Relaxed surfaces of TeSeLiAl (Pna21)

Miller indices refer to the conventional cell with roughly a = 7.1 Å, b = 8.6 Å, c = 6.8 Å. A slab's termination, or an adsorbate's site, needn't be the most stable one. Unless it was free, the lattice is the bulk crystal's, which may come from another functional.

A (100) slab (8 Al, 8 Li, 8 Se and 8 Te atoms), relaxed in r2SCAN+rVV10:
32
Lattice="6.7152 0 0 0 8.5464 0 0 0 26.8033" pbc="T T F"
Te 3.017 1.134 6.846
Li 5.649 1.187 7.299
Se 3.395 5.258 7.461
Al 5.582 5.205 8.163
Al 2.551 3.139 8.292
Se 0.066 3.232 8.34
Te 6.711 7.445 8.64
Li 2.847 7.555 8.562
Li 6.094 3.06 10.82
Te 3.321 3.157 10.826
Se 3.442 7.571 11.093
Al 5.844 7.577 11.134
Al 2.513 1.011 12.046
Se 0.097 0.996 12.069
Li 2.747 5.443 12.294
Te 6.698 5.393 12.274
Te 3.341 1.119 14.529
Li 6.105 1.17 14.51
Se 3.455 5.269 14.734
Al 5.87 5.284 14.757
Se 0.084 3.298 15.71
Al 2.486 3.304 15.67
Li 2.737 7.333 15.984
Te 6.679 7.43 15.977
Te 3.354 3.171 18.163
Li 6.205 3.282 18.241
Al 5.909 7.413 18.511
Se 3.424 7.505 18.464
Al 2.224 0.932 18.641
Se 0.037 0.985 19.342
Li 2.291 5.46 19.504
Te 6.375 5.407 19.957

A (120) slab (12 Al, 12 Li, 12 Se and 12 Te atoms), relaxed in r2SCAN+rVV10:
48
Lattice="6.7152 0 0 0 16.9689 0 0 0 23.1592" pbc="T T F"
Se 0 14.664 6.923
Te 6.51 2.234 7.001
Te 6.495 6.374 7.192
Se 0.022 10.385 7.2
Li 2.43 2.198 7.488
Li 2.47 6.298 7.644
Al 2.021 14.669 7.84
Al 2.146 10.405 8.086
Li 6.167 12.661 8.268
Li 6.246 16.788 8.255
Al 5.9 4.153 8.516
Se 3.419 8.502 8.499
Al 5.878 8.526 8.473
Te 3.406 12.571 8.498
Te 3.403 16.716 8.528
Se 3.438 4.23 8.667
Al 2.473 4.056 10.824
Se 0.082 4.155 10.789
Te 0.042 8.606 10.933
Se 0.111 16.696 10.856
Li 2.825 8.5 11.031
Te 0.001 12.732 11.041
Al 2.514 16.728 11
Li 2.769 12.733 11.337
Li 6.127 1.96 11.822
Te 3.359 1.96 12.118
Li 6.183 6.192 12.129
Te 3.399 6.087 12.227
Al 5.872 14.933 12.159
Al 5.831 10.637 12.336
Se 3.469 14.965 12.303
Se 3.44 10.537 12.37
Se 0.081 10.463 14.492
Al 2.542 10.539 14.644
Te 0.045 14.945 14.631
Te 0.048 2.121 14.661
Se 0.062 6.19 14.66
Al 2.52 6.166 14.686
Li 2.809 2.031 14.891
Li 2.889 14.873 14.904
Al 5.504 4.287 15.073
Al 5.379 0.023 15.319
Li 5.827 8.394 15.515
Li 5.788 12.495 15.671
Se 3.379 4.308 15.959
Te 3.138 8.318 15.967
Se 3.357 0.029 16.237
Te 3.153 12.458 16.158
